Relaxed crystal structures

AgSbSe2 (Pnma), relaxed in r2SCAN+rVV10:
{"group": "Pnma", "cell": {"a": 6.466, "b": 4.054, "c": 16.163}, "sites": [["Ag", "4c", 0.2652, 0.25, 0.1759], ["Sb", "4c", 0.2574, 0.25, 0.9431], ["Se", "4c", 0.1724, 0.25, 0.3337], ["Se", "4c", 0.3616, 0.25, 0.5813]]}

BiCuSe2 (Pnma), relaxed in r2SCAN+rVV10:
{"group": "Pnma", "cell": {"a": 6.49, "b": 4.085, "c": 14.851}, "sites": [["Bi", "4c", 0.23, 0.25, 0.0572], ["Cu", "4c", 0.2483, 0.25, 0.829], ["Se", "4c", 0.1348, 0.25, 0.3999], ["Se", "4c", 0.3814, 0.25, 0.6775]]}

CuSbTe2 (Pnma), relaxed in r2SCAN+rVV10:
{"group": "Pnma", "cell": {"a": 6.818, "b": 4.264, "c": 15.791}, "sites": [["Sb", "4c", 0.2214, 0.25, 0.0562], ["Cu", "4c", 0.2624, 0.25, 0.8278], ["Te", "4c", 0.1238, 0.25, 0.4019], ["Te", "4c", 0.3895, 0.25, 0.6749]]}
